Relaxed structures: amorphous SiO2/HfO2 with an oxide layer of 75% Ge and 25% Sn

Each slab has the added oxide between SiO2 below and HfO2 above. Learned potentials melted, quenched and relaxed it. DFT then relaxed only its middle, for up to 12 steps.

A slab (Ge6Hf24O112Si24Sn2), relaxed in r2SCAN:
168
Lattice="10.5 0 0 0 10.5 0 0 0 29" pbc="T T F"
O 6.88 1.986 5.198
O 9.453 3.037 5.188
O 0.9 5.006 5.291
O 8.8 5.603 5.412
O 7.811 8.13 5.433
O 8.746 0.333 5.571
O 3.539 5.602 5.589
O 6.226 5.941 5.691
Si 8.409 1.913 5.774
Si 9.922 4.499 5.808
O 1.839 7.519 5.802
O 4.389 0.881 5.85
O 4.967 3.49 5.897
Si 7.684 6.596 6.035
Si 5.539 1.998 6.121
Si 2.026 5.938 6.055
O 10.185 8.838 6.12
O 2.057 10.131 6.102
Si 4.941 5.082 6.208
Si 8.664 9.329 6.181
Si 1.22 8.806 6.545
Si 3.386 0.126 6.892
O 8.416 2.32 7.345
O 10.035 4.465 7.437
O 7.998 6.759 7.649
O 3.985 9.291 7.578
O 5.978 1.661 7.667
O 1.813 5.718 7.656
O 8.048 9.364 7.701
O 4.933 5.23 7.811
O 3.024 1.074 8.135
O 1.68 3.224 8.234
O 1.264 8.725 8.166
Si 0.859 4.606 8.351
O 5.887 7.891 8.36
Si 7.259 2.281 8.46
Si 7.469 8.053 8.501
Si 4.512 8.521 8.879
Si 2.835 2.401 9.009
O 6.78 3.726 8.995
Si 5.316 4.419 9.145
O 4.154 3.296 9.331
O 3.197 7.622 9.408
Si 1.702 8.31 9.631
O 7.727 1.361 9.679
O 0.732 4.962 9.932
O 8.08 7.897 9.986
O 4.878 9.412 10.193
O 0.304 7.662 10.254
O 2.303 1.899 10.428
O 5.49 5.467 10.364
O 9.478 10.007 10.4
O 1.931 9.56 10.622
O 10.118 1.922 10.732
Si 9.425 8.429 10.73
Si 8.833 0.941 10.771
Si 1.071 1.962 11.447
Si 0.736 4.907 11.548
Si 4.833 9.031 11.782
Si 5.24 5.901 11.901
O 4.701 7.416 11.91
O 9.703 5.297 12.033
O 1.117 3.43 12.098
O 8.12 1.038 12.217
Si 2.026 9.822 12.221
O 9.234 8.31 12.329
O 6.177 9.622 12.441
O 1.343 0.77 12.502
O 5.297 1.88 12.481
O 4.289 4.686 12.473
O 1.647 5.823 12.557
O 3.595 9.727 12.568
O 6.561 5.908 12.876
Ge 6.572 0.734 12.992
O 1.222 8.694 13.053
Ge 4.663 3.199 13.419
Si 10.202 8.606 13.608
Ge 9.848 5.534 13.745
O 3.142 3.143 14.249
Sn 2.406 4.99 14.275
Ge 6.629 5.232 14.48
O 9.956 7.164 14.457
O 9.964 9.858 14.539
O 5.901 3.671 14.58
O 0.411 4.457 14.633
O 8.41 4.871 14.55
O 3.907 6.357 14.639
O 6.771 0.853 14.682
O 9.274 1.953 15.425
Sn 8.427 0.163 15.575
O 7.771 8.799 15.554
O 6.681 6.034 16.002
Hf 9.343 3.688 16.185
Ge 3.349 6.953 16.217
O 2.197 5.553 16.285
O 2.391 8.406 16.269
Hf 8.519 7.238 16.355
O 9.853 5.622 16.988
O 8.143 0.57 17.543
O 7.763 3.679 17.507
O 4.466 6.762 17.593
O 9.763 8.256 17.591
O 5.285 0.481 17.771
O 0.611 0.414 17.895
O 10.389 3.248 17.863
Hf 1.222 8.892 17.867
O 2.26 3.324 17.98
O 5.261 3.615 17.964
O 7.466 7.16 18.038
Hf 1.181 5.15 18.13
Hf 6.538 1.913 18.181
Hf 6.379 5.421 18.172
O 1.723 7.053 18.503
Ge 1.281 1.918 18.572
O 2.83 9.169 19.034
Hf 9.185 0.152 19.336
Hf 3.846 3.489 19.398
Hf 4.292 10.486 19.401
O 2.817 1.546 19.459
Hf 9.044 3.714 19.474
O 2.782 5.195 19.543
Hf 3.655 7.157 19.473
Hf 8.906 7.49 19.474
O 8.009 1.919 19.634
O 7.865 5.304 19.591
O 10.49 5.232 19.814
O 5.228 5.546 19.822
O 0.046 8.942 19.834
O 7.99 9.146 19.751
O 0.085 1.921 19.917
O 5.342 1.899 19.909
O 5.127 8.728 19.933
O 4.114 0.133 21.536
O 9.363 0.13 21.532
O 4.112 3.63 21.537
O 9.362 3.625 21.528
O 4.112 7.13 21.535
O 9.36 7.129 21.529
O 1.393 0.129 21.727
O 6.643 0.135 21.731
O 1.392 3.632 21.724
O 6.641 3.632 21.73
O 1.392 7.13 21.728
O 6.642 7.133 21.736
Hf 0.278 1.879 22.009
Hf 5.527 1.883 22.02
Hf 0.279 5.378 22.01
Hf 5.53 5.382 22.02
Hf 0.28 8.88 22.012
Hf 5.53 8.884 22.018
Hf 2.865 0.13 23.119
Hf 8.117 0.132 23.119
Hf 2.863 3.63 23.119
Hf 8.117 3.63 23.117
Hf 2.866 7.129 23.12
Hf 8.12 7.13 23.12
O 1.72 1.882 23.535
O 4.163 1.88 23.496
O 6.972 1.883 23.544
O 9.415 1.881 23.489
O 1.72 5.38 23.541
O 4.164 5.381 23.495
O 6.974 5.381 23.546
O 9.415 5.378 23.485
O 1.721 8.881 23.542
O 4.163 8.88 23.492
O 6.973 8.886 23.546
O 9.415 8.875 23.488

A slab (Ge6Hf24O112Si24Sn2), relaxed in r2SCAN:
168
Lattice="10.5 0 0 0 10.5 0 0 0 30" pbc="T T F"
O 8.882 0.385 5.395
O 0.942 1.291 5.488
O 3.593 0.827 5.622
O 0.524 9.231 5.617
O 6.196 0.616 5.707
O 0.556 6.672 5.849
Si 10.387 0.167 5.975
O 2.601 3.229 6.13
Si 7.65 1.052 6.24
Si 2.325 1.642 6.231
O 7.774 2.646 6.188
O 9.667 4.363 6.346
O 2.803 8.039 6.354
O 5.389 7.23 6.537
Si 1.197 8.036 6.47
Si 4.857 0.524 6.605
O 7.023 5.058 6.611
O 4.294 5.002 6.942
Si 0.125 5.529 6.915
Si 8.195 3.984 6.967
Si 5.708 5.776 7.198
Si 4.173 8.086 7.214
Si 2.924 4.26 7.345
O 4.696 9.592 7.307
O 10.269 0.291 7.585
O 1.544 5.079 7.575
O 7.701 0.554 7.793
O 2.305 1.253 7.834
O 4.858 1.587 7.863
O 9.619 6.216 8.009
O 0.794 8.129 8.067
O 8.791 8.791 8.489
Si 8.999 10.402 8.495
O 8.339 3.732 8.563
Si 3.509 1.893 8.741
O 3.883 7.493 8.708
Si 9.894 7.629 8.746
O 3.242 3.494 8.75
O 5.988 5.991 8.786
Si 5.145 7.07 9.668
O 9.185 0.444 9.995
O 6.08 8.352 10.004
Si 8.839 3.933 10.061
O 10.477 3.863 10.189
O 3.447 1.355 10.285
O 9.925 7.395 10.351
O 6.599 0.428 10.535
O 8.359 5.316 10.734
O 8.084 2.708 10.783
Si 8.023 1.112 10.899
O 2.301 5.219 10.921
O 4.6 6.485 11.042
Si 5.976 9.532 11.109
Si 0.947 4.46 11.368
O 4.406 9.737 11.449
Si 9.323 6.387 11.492
Si 3.291 0.4 11.607
O 1.773 10.299 11.708
Si 3.482 5.739 11.918
O 0.064 5.578 12.144
O 1.441 3.249 12.34
O 6.817 9.154 12.428
O 8.355 0.875 12.461
O 4.179 4.511 12.666
O 8.464 7.056 12.675
O 9.932 9.243 12.808
O 2.918 6.822 12.999
Si 0.854 9.984 13.035
O 3.602 1.091 13.091
O 6.731 3.22 13.093
Ge 8.3 8.708 13.238
Ge 8.102 2.266 13.497
O 9.502 3.301 13.541
Ge 0.593 2.631 13.72
O 0.585 0.893 13.783
O 1.791 9.038 13.981
Hf 5.164 3.746 14.161
Si 2.227 7.502 14.282
Si 4.055 0.726 14.641
O 4.839 9.832 14.731
O 0.953 6.648 14.773
O 7.866 8.754 14.929
O 7.998 1.466 15.023
O 5.065 1.956 15.063
O 1.319 3.155 15.221
O 3.929 4.76 15.445
O 5.827 6.953 15.536
O 3.232 7.567 15.598
O 2.861 0.847 15.743
O 6.604 4.101 15.69
Sn 6.151 8.988 15.939
Ge 4.248 6.264 16.142
O 9.272 5.585 16.287
Ge 1.67 1.934 16.428
Hf 6.922 2.123 16.471
Hf 7.381 5.807 16.502
O 0.138 1.044 16.633
Sn 0.339 6.674 16.617
O 10.011 8.476 16.778
O 6.487 0.176 17.027
Ge 0.133 9.971 17.357
O 7.325 7.596 17.683
O 4.957 8.867 17.709
O 8.267 2.093 17.84
O 4.985 5.866 17.778
O 1.869 6.416 17.81
O 2.054 2.763 17.915
O 1.765 9.817 17.912
O 5.432 2.28 18.135
O 7.323 4.783 18.19
O 9.408 10.061 18.75
Hf 5.538 0.163 18.855
O 9.774 6.592 18.863
Hf 5.495 7.451 19.01
Hf 5.58 3.923 19.061
Hf 8.602 8.171 19.285
O 10.001 3.219 19.401
Hf 8.964 1.454 19.522
Hf 8.919 4.886 19.617
O 3.718 0.825 19.737
Hf 1.54 3.154 19.783
O 3.656 4.621 19.775
Hf 1.765 6.73 19.767
O 3.578 8.157 19.843
O 6.635 8.937 19.769
Hf 1.959 10.087 19.845
O 7.039 0.771 20.028
O 0.795 1.194 20.066
O 7.368 3.441 20.108
O 7.439 6.52 20.06
O 0.842 8.414 20.173
O 0.89 5.014 20.273
O 5.145 3.084 21.1
O 5.169 6.578 21.087
O 5.113 10.072 21.377
O 8.59 8.435 21.54
O 8.672 1.428 21.66
O 2.655 3.018 21.699
O 8.654 4.92 21.653
Hf 4.192 1.325 21.786
Hf 4.116 4.843 21.757
O 2.732 6.557 21.772
O 2.718 10.047 21.818
Hf 4.19 8.332 21.85
Hf 7.07 3.087 22.044
Hf 7.069 6.591 22.043
Hf 7.07 10.088 22.047
O 6.179 1.338 22.669
O 0.155 3.078 22.7
O 6.181 4.838 22.662
O 0.154 6.584 22.703
O 6.179 8.338 22.67
O 0.153 10.082 22.712
Hf 9.591 1.336 23.416
Hf 9.593 4.837 23.404
Hf 9.591 8.336 23.412
O 3.232 1.334 23.59
Hf 1.905 3.083 23.637
O 3.234 4.838 23.588
Hf 1.906 6.585 23.639
O 3.236 8.336 23.6
Hf 1.906 10.082 23.642
O 8.377 3.086 23.763
O 8.375 6.58 23.759
O 8.375 10.082 23.769
O 0.866 1.337 24.485
O 0.866 4.831 24.476
O 0.865 8.331 24.484

A slab (Ge6Hf24O112Si24Sn2), relaxed in r2SCAN:
168
Lattice="10.5 0 0 0 10.5 0 0 0 29" pbc="T T F"
O 8.595 2.858 5.11
O 0.786 3.398 5.287
O 10.207 0.818 5.375
O 5.875 2.416 5.432
O 2.65 5.409 5.449
O 3.262 2.797 5.585
Si 10.053 2.413 5.713
O 3.583 8.041 5.659
O 1.741 9.798 5.651
O 4.184 0.282 5.871
Si 7.246 3.088 6.012
Si 2.167 3.931 5.99
Si 4.482 1.883 6.116
O 9.866 8.601 6.069
O 5.073 6.066 6.223
Si 3.209 9.513 6.246
Si 0.245 10.005 6.185
O 7.181 4.684 6.294
Si 3.532 6.531 6.263
O 7.477 7.368 6.26
Si 6.567 6.095 6.797
Si 8.673 8.107 7.093
O 10.048 2.59 7.323
O 7.49 2.323 7.421
O 2.063 4.099 7.624
O 4.572 2.184 7.705
O 2.935 6.519 7.783
O 3.147 9.309 7.848
O 0.291 10.341 7.775
O 8.343 9.506 7.888
Si 8.811 2.454 8.343
O 6.499 6.269 8.418
O 8.938 7.068 8.362
Si 2.335 5.307 8.695
Si 9.527 10.202 8.785
O 9.045 1.16 9.249
O 8.79 3.768 9.249
Si 4.636 1.727 9.261
O 4.695 0.112 9.426
Si 7.637 6.86 9.401
Si 3.577 9.421 9.4
O 1.02 5.769 9.503
O 3.516 4.776 9.659
O 3.14 2.189 9.857
O 7.089 8.284 9.97
O 9.979 9.398 10.082
O 2.241 10.013 10.208
O 5.724 2.35 10.274
O 3.929 8.132 10.259
Ge 2.043 1.141 10.597
O 7.91 5.783 10.578
Si 8.614 4.317 10.761
O 7.268 0.424 11.063
Si 0.641 5.87 11.098
Si 7.089 9.31 11.261
O 0.637 1.592 11.427
O 10.066 4.675 11.413
Ge 3.61 5.092 11.354
Si 6.726 1.899 11.528
O 0.017 7.298 11.497
O 7.811 3.141 11.56
Si 9.921 8.784 11.592
O 4.941 6.147 11.666
O 2.054 5.73 11.865
Ge 4.534 7.843 11.988
O 8.388 8.791 12.05
O 5.688 9.148 12.021
O 3.761 3.64 12.318
O 0.212 9.752 12.611
Si 0.611 0.772 12.948
O 6.062 1.743 13.001
O 3.248 7.971 13.163
O 2.118 0.913 13.497
O 1.536 3.81 13.682
O 10.052 1.674 13.771
Si 3.131 3.776 13.822
O 5.642 7.32 13.955
O 7.38 0.019 14.447
Si 6.065 0.98 14.492
O 3.829 5.087 14.54
O 8.483 7.967 14.454
Ge 0.282 3.042 14.627
O 4.689 0.173 14.81
O 3.789 2.722 14.859
O 9.637 4.266 14.939
O 7.164 4.69 14.899
Sn 3.922 7.103 14.853
Sn 7.12 6.722 15.142
Si 8.027 9.287 15.286
Hf 2.89 0.81 15.455
O 6.286 2.108 15.683
Hf 5.366 3.972 15.766
O 1.597 9.817 15.803
O 1.198 2.345 15.921
O 9.288 9.813 16.126
O 6.799 8.669 16.211
Ge 8.55 4.451 16.327
O 5.506 6.02 16.348
O 2.725 7.367 16.298
O 8.315 6.169 16.775
Ge 0.324 9.517 16.93
O 2.655 1.153 17.44
O 7.121 3.92 17.361
O 9.805 3.715 17.543
O 4.652 3.586 17.581
O 5.021 0.559 17.717
O 0.373 8.005 17.842
O 0.076 0.512 17.974
Hf 1.065 2.269 17.993
Hf 6.063 9.355 18.131
O 7.53 0.345 18.215
Hf 6.319 2.116 18.179
O 4.809 7.7 18.16
Hf 6.339 6.246 18.3
Hf 2.777 7.533 18.255
O 2.638 5.621 18.818
O 7.445 7.983 18.753
O 2.607 9.384 19.015
Hf 3.637 0.55 19.294
Hf 9.325 7.424 19.331
Hf 9.084 0.678 19.43
O 2.462 2.531 19.425
Hf 3.756 4.113 19.389
Hf 9.046 4.107 19.441
O 7.928 5.703 19.432
O 7.836 2.453 19.504
O 5.102 2.29 19.79
O 10.364 2.334 19.776
O 5.274 5.474 19.754
O 10.382 5.765 19.837
O 9.81 9.329 19.878
O 5.222 9.718 19.88
O 3.894 0.575 21.494
O 9.144 0.581 21.488
O 3.89 4.078 21.491
O 9.139 4.08 21.489
O 3.893 7.578 21.494
O 9.142 7.572 21.491
O 1.17 0.573 21.689
O 6.422 0.575 21.68
O 1.168 4.075 21.694
O 6.417 4.075 21.681
O 1.17 7.569 21.692
O 6.419 7.575 21.682
Hf 0.055 2.324 21.975
Hf 5.304 2.324 21.972
Hf 0.053 5.822 21.981
Hf 5.303 5.825 21.971
Hf 0.057 9.322 21.974
Hf 5.303 9.325 21.975
Hf 2.641 0.572 23.079
Hf 7.891 0.575 23.071
Hf 2.642 4.072 23.08
Hf 7.888 4.074 23.072
Hf 2.641 7.571 23.081
Hf 7.888 7.573 23.073
O 3.934 2.324 23.445
O 9.182 2.327 23.444
O 3.937 5.825 23.448
O 9.183 9.327 23.441
O 1.492 2.323 23.506
O 6.741 2.324 23.498
O 1.494 5.822 23.512
O 6.741 5.825 23.497
O 9.183 5.823 23.453
O 1.492 9.321 23.504
O 3.934 9.327 23.451
O 6.742 9.325 23.499

A slab (Ge6Hf24O112Si24Sn2), relaxed in r2SCAN:
168
Lattice="10.5 0 0 0 10.5 0 0 0 29" pbc="T T F"
O 2.804 2.815 5.186
O 8.186 3.61 5.168
O 5.684 2.677 5.334
O 4.209 0.537 5.397
O 9.304 6.249 5.424
O 0.268 4.088 5.508
O 7.726 0.898 5.552
O 0.856 7.983 5.609
Si 4.201 2.12 5.759
Si 7.235 2.443 5.842
Si 9.264 4.665 5.841
O 6.186 9.282 5.83
O 3.549 8.567 5.917
O 8.827 8.846 5.851
Si 1.425 3.113 6.078
Si 9.853 7.605 6.16
Si 4.667 9.713 6.218
Si 7.643 9.903 6.243
O 0.707 1.694 6.472
Si 2.077 8.446 6.593
O 1.689 9.894 7.197
O 4.124 2.274 7.365
O 8.797 4.752 7.396
O 7.365 2.613 7.465
O 1.978 3.761 7.463
Si 0.971 0.713 7.755
O 2.145 7.383 7.825
O 10.065 7.369 7.787
O 4.688 10.034 7.807
O 7.71 10.076 7.854
Si 2.926 2.761 8.332
Si 7.881 3.848 8.382
O 10.11 0.345 8.518
O 1.993 1.491 8.762
Si 0.854 7.152 8.79
O 6.57 4.592 8.956
Si 8.745 10.195 9.082
Si 5.105 10.321 9.366
O 3.54 3.423 9.64
O 8.78 3.374 9.613
O 0.788 5.731 9.566
O 5.805 1.298 9.719
O 8.695 8.72 9.763
O 0.839 8.325 9.907
O 6.72 6.952 9.967
O 6.195 9.367 10.086
O 3.786 9.989 10.25
O 8.213 0.641 10.281
Si 6.377 5.446 10.32
Si 7.318 8.313 10.537
O 4.883 5.282 10.88
Si 6.917 1.303 10.973
Si 3.729 4.154 11.062
Si 8.669 3.845 11.164
Si 0.847 5.358 11.17
O 7.546 4.98 11.355
O 10.171 4.284 11.536
O 2.315 4.789 11.476
Si 0.754 8.294 11.528
O 7.937 2.491 11.81
Si 3.478 9.736 11.827
O 0.563 6.74 11.961
O 2.121 8.921 12.045
O 7.628 8.265 12.125
O 5.914 1.117 12.219
O 4.245 3.161 12.212
O 10.088 9.15 12.204
O 3.322 0.706 12.479
O 4.594 8.854 12.636
Si 4.526 1.709 12.867
Si 8.699 9.104 13.038
O 8.142 0.116 13.096
Sn 8.827 1.813 13.741
O 3.3 6.611 13.799
O 8.781 3.807 13.9
O 1.063 4.867 13.941
O 0.212 1.73 14.154
Ge 4.168 8.113 14.183
O 4.696 1.792 14.448
O 8.971 8.508 14.505
Ge 10.049 4.588 14.809
Ge 2.373 5.611 14.878
O 3.151 9.317 15.049
O 5.45 7.788 15.253
O 9.262 5.946 15.616
O 8.658 1.385 15.709
O 3.403 4.538 15.831
Sn 4.167 0.619 15.947
O 2.398 1.864 15.986
O 1.501 6.588 16.014
Ge 8.943 7.645 16.023
O 6.092 0.047 16.123
Hf 0.357 1.614 16.157
O 0.169 3.911 16.331
O 0.65 10.231 16.696
Hf 1.962 8.515 16.802
Ge 7.429 0.858 16.878
Ge 3.092 3.209 16.91
O 7.542 7.832 16.96
O 10.316 7.841 17.124
Hf 5.577 7.898 17.293
O 4.543 2.35 17.399
O 3.342 10.107 17.401
O 3.58 7.394 17.48
Hf 0.141 5.716 17.65
O 7.142 2.355 17.763
O 8.385 10.328 17.948
O 10.256 1.965 18.073
O 2.137 3.443 18.329
O 5.634 6.17 18.394
O 8.889 5.837 18.477
O 5.596 9.428 18.609
O 1.643 5.963 18.826
O 1.667 8.777 18.758
Hf 0.006 10.013 18.759
Hf 5.478 2.545 19.326
Hf 3.583 6.134 19.268
Hf 8.484 2.482 19.418
Hf 3.456 9.761 19.412
O 1.699 0.612 19.545
Hf 7.309 5.949 19.598
Hf 1.066 2.462 19.701
O 9.414 8.69 19.71
Hf 7.441 9.559 19.714
O 7.022 3.919 19.765
O 6.963 1.136 19.949
O 9.991 3.846 19.927
O 4.366 4.277 19.922
O 4.343 1.002 20.005
O 9.744 0.974 20.122
O 4.018 7.877 20.076
O 6.891 7.757 20.173
O 3.053 2.599 21.637
O 8.304 2.607 21.64
O 3.058 6.104 21.636
O 8.306 6.103 21.642
O 3.056 9.61 21.64
O 8.307 9.603 21.641
O 0.331 2.604 21.837
O 5.582 2.602 21.834
O 0.334 6.102 21.83
O 5.584 6.104 21.838
O 0.333 9.603 21.838
O 5.586 9.604 21.831
Hf 4.467 0.852 22.124
Hf 9.719 0.853 22.125
Hf 4.471 4.353 22.12
Hf 9.718 4.353 22.125
Hf 4.472 7.855 22.122
Hf 9.72 7.852 22.125
Hf 1.805 2.602 23.224
Hf 7.052 2.602 23.224
Hf 1.806 6.101 23.219
Hf 7.056 6.102 23.227
Hf 1.806 9.603 23.226
Hf 7.055 9.603 23.224
O 3.098 0.854 23.6
O 8.347 0.855 23.595
O 0.659 4.356 23.65
O 3.1 4.352 23.59
O 5.907 4.353 23.649
O 8.349 4.355 23.6
O 3.1 7.855 23.592
O 8.35 7.853 23.598
O 0.657 0.854 23.652
O 5.906 0.852 23.651
O 0.659 7.85 23.651
O 5.909 7.856 23.652

A slab (Ge6Hf24O112Si24Sn2), relaxed in r2SCAN:
168
Lattice="10.5 0 0 0 10.5 0 0 0 29" pbc="T T F"
O 7.322 1.73 5.258
O 6.641 9.567 5.337
O 9.236 10.458 5.366
O 7.495 7.1 5.524
O 0.609 8.67 5.482
O 7.77 4.581 5.575
O 1.306 0.767 5.726
Si 7.697 0.242 5.81
O 10.034 6.24 5.789
O 4.83 7.526 5.925
O 2.22 6.694 5.983
Si 0.179 10.134 6.021
Si 6.352 8.117 6.069
O 3.028 2.708 6.196
Si 7.357 3.101 6.164
Si 8.454 5.959 6.166
O 4.219 4.967 6.286
Si 0.727 7.261 6.283
Si 3.73 6.478 6.55
O 5.844 3.1 6.781
Si 1.938 1.7 6.898
Si 4.263 3.494 6.952
O 8.655 2.882 7.093
O 7.672 0.173 7.444
O 0.671 2.4 7.699
O 6.643 8.289 7.652
O 0.143 10.117 7.651
O 8.443 6.073 7.799
O 0.541 7.594 7.884
O 2.887 0.908 7.985
O 3.634 6.554 8.147
Si 9.725 2.888 8.28
O 3.903 3.24 8.545
Si 7.491 9.409 8.453
Si 0.024 8.908 8.732
O 10.012 4.357 8.915
O 8.914 8.836 8.975
Si 3.624 1.788 9.139
O 7.323 3.992 9.057
Si 8.576 5.114 9.074
O 5.082 1.245 9.497
Si 3.976 6.227 9.65
O 9.362 2.039 9.666
O 5.51 5.79 9.727
O 6.641 9.762 9.768
O 2.926 5.109 10.149
O 0.758 8.824 10.171
Si 6.606 4.779 10.301
O 2.728 2.004 10.418
Si 5.555 0.149 10.548
O 8.024 5.679 10.52
O 3.814 7.45 10.667
O 4.228 9.887 11.037
Si 9.552 1.808 11.279
O 5.857 3.792 11.363
O 8.83 0.413 11.647
O 0.571 1.405 11.636
Si 2.201 5.228 11.582
O 1.193 6.487 11.585
Si 0.941 8.111 11.639
Si 1.897 2.27 11.742
Si 3.798 8.564 11.825
O 6.204 0.703 11.92
O 1.448 3.832 11.867
O 7.254 8.498 12.099
O 9.178 3.082 12.272
O 2.279 8.742 12.327
O 10.117 8.349 12.538
Ge 7.528 10.216 12.51
Ge 5.01 4.555 12.709
O 3.425 5.31 12.684
O 6.114 5.929 12.689
O 2.809 1.768 12.952
Si 6.344 7.504 12.999
O 4.847 8.175 13.033
Si 9.405 3.849 13.717
O 9.586 5.457 13.672
O 4.906 3.378 13.992
Sn 9.739 7.363 14.175
O 7.567 10.334 14.229
Ge 3.845 1.978 14.302
O 7.314 7.362 14.343
O 0.187 3.145 14.504
O 8.076 3.542 14.587
O 4.587 0.482 14.721
O 1.197 7.265 14.664
Hf 6.286 0.084 15.699
O 2.736 2.333 15.651
O 9.342 8.492 15.716
O 6.263 2.025 15.942
Ge 1.276 3.308 15.857
Ge 7.094 3.52 16.017
O 6.138 5.02 16.026
O 1.799 4.939 16.165
Ge 1.664 6.688 16.192
Sn 6.603 6.952 16.155
O 5.55 8.641 16.154
O 3.23 6.996 16.94
O 0.451 2.83 17.363
O 8.058 10.479 17.409
O 8.12 3.235 17.456
O 8.036 7.041 17.494
O 0.52 7.211 17.478
O 5.44 0.071 17.73
Hf 9.352 8.704 17.679
O 0.099 10.414 17.836
O 2.988 10.389 17.755
O 5.407 3.394 17.947
O 5.469 6.807 17.926
Hf 4.222 8.73 17.923
Hf 9.346 1.584 18.037
O 2.971 3.407 17.985
Hf 4.209 5.086 18.088
Hf 4.028 1.676 18.232
Hf 1.545 10.244 19.245
Hf 1.405 3.426 19.288
Hf 6.865 3.469 19.333
O 2.682 5.412 19.304
O 2.633 8.438 19.257
O 7.934 8.708 19.349
Hf 6.775 10.4 19.282
Hf 1.28 6.846 19.371
Hf 6.947 6.849 19.363
O 7.895 1.63 19.478
O 7.87 5.144 19.501
O 2.529 1.571 19.583
O 0.001 1.824 19.703
O 0.211 5.087 19.747
O 0.088 8.592 19.707
O 5.337 8.761 19.658
O 5.314 1.578 19.792
O 5.332 5.132 19.786
O 1.238 3.393 21.414
O 6.487 3.398 21.407
O 1.24 6.899 21.413
O 6.488 6.895 21.405
O 1.24 10.395 21.417
O 6.489 10.395 21.407
O 3.958 3.396 21.599
O 9.212 3.397 21.607
O 3.962 6.897 21.607
O 9.21 6.899 21.601
O 3.961 10.399 21.6
O 9.214 10.396 21.607
Hf 5.077 1.648 21.886
Hf 10.329 1.647 21.899
Hf 5.075 5.146 21.888
Hf 10.325 5.149 21.892
Hf 5.078 8.648 21.886
Hf 10.33 8.646 21.898
Hf 2.491 3.395 22.997
Hf 7.739 3.396 22.993
Hf 2.491 6.896 22.997
Hf 7.738 6.896 22.992
Hf 2.496 10.396 22.998
Hf 7.741 10.395 22.993
O 1.197 1.648 23.374
O 3.641 1.647 23.416
O 6.445 1.649 23.36
O 8.886 1.646 23.419
O 3.636 5.142 23.417
O 6.441 5.147 23.364
O 8.884 5.149 23.416
O 1.194 5.151 23.365
O 1.199 8.645 23.372
O 3.642 8.649 23.416
O 6.446 8.647 23.361
O 8.887 8.644 23.42
